Relaxed structures: I4/mmm In(001) on Pc Ag2ZnSiS4(010)

14 cells of In(001) on 3 of Ag2ZnSiS4(010), with [310] along [201]; the film is strained by +1.3% and −2.7% in the plane and +1.9% along its normal. The learned potential PET-MAD placed the film on the substrate, for up to three pairs of terminations. DFT then relaxed up to 6 Å on each side of the interface, with the rest of the substrate held and the rest of the film rigid, and the same atoms of each slab alone.

The strained slab of I4/mmm In(001) alone (In70), relaxed in r2SCAN+rVV10:
70
Lattice="-6.4669 7.8577 0 -12.7392 -7.8577 0 0 0 23.04" pbc="T T F"
In -12.767 -6.819 6.771
In -10.971 -4.022 6.768
In -6.396 -2.893 6.774
In -13.722 -2.326 6.77
In -9.169 -1.229 6.772
In -16.474 -0.641 6.774
In -4.595 -0.078 6.773
In -11.906 0.485 6.767
In -7.363 1.58 6.772
In -14.668 2.164 6.775
In -2.784 2.731 6.771
In -10.097 3.292 6.769
In -5.548 4.391 6.791
In -8.293 6.099 6.779
In -10.474 -6.258 9.159
In -13.237 -4.575 9.161
In -8.671 -3.459 9.163
In -15.991 -2.893 9.16
In -4.105 -2.331 9.162
In -11.434 -1.772 9.157
In -6.866 -0.655 9.16
In -14.182 -0.083 9.16
In -2.308 0.483 9.157
In -9.623 1.03 9.16
In -5.066 2.156 9.16
In -12.373 2.721 9.157
In -7.819 3.841 9.16
In -6.004 6.654 9.163
In -12.706 -6.836 11.524
In -10.9 -4.03 11.524
In -6.336 -2.908 11.524
In -13.658 -2.346 11.524
In -9.094 -1.224 11.524
In -16.415 -0.663 11.524
In -4.53 -0.101 11.524
In -11.851 0.46 11.524
In -7.288 1.583 11.524
In -14.609 2.144 11.524
In -2.724 2.705 11.524
In -10.046 3.266 11.524
In -5.482 4.389 11.524
In -8.24 6.073 11.524
In -10.426 -6.281 13.889
In -13.184 -4.598 13.889
In -8.62 -3.475 13.889
In -15.941 -2.914 13.889
In -4.057 -2.353 13.889
In -11.378 -1.791 13.889
In -6.814 -0.669 13.889
In -14.135 -0.108 13.889
In -2.251 0.454 13.889
In -9.572 1.015 13.889
In -5.008 2.138 13.889
In -12.329 2.699 13.889
In -7.766 3.821 13.889
In -5.96 6.628 13.889
In -12.708 -6.84 16.273
In -10.902 -4.034 16.273
In -6.338 -2.911 16.273
In -13.66 -2.35 16.273
In -9.096 -1.228 16.273
In -16.417 -0.666 16.273
In -4.532 -0.105 16.273
In -11.854 0.456 16.273
In -7.29 1.579 16.273
In -14.611 2.14 16.273
In -2.726 2.701 16.273
In -10.048 3.263 16.273
In -5.484 4.385 16.273
In -8.242 6.069 16.273
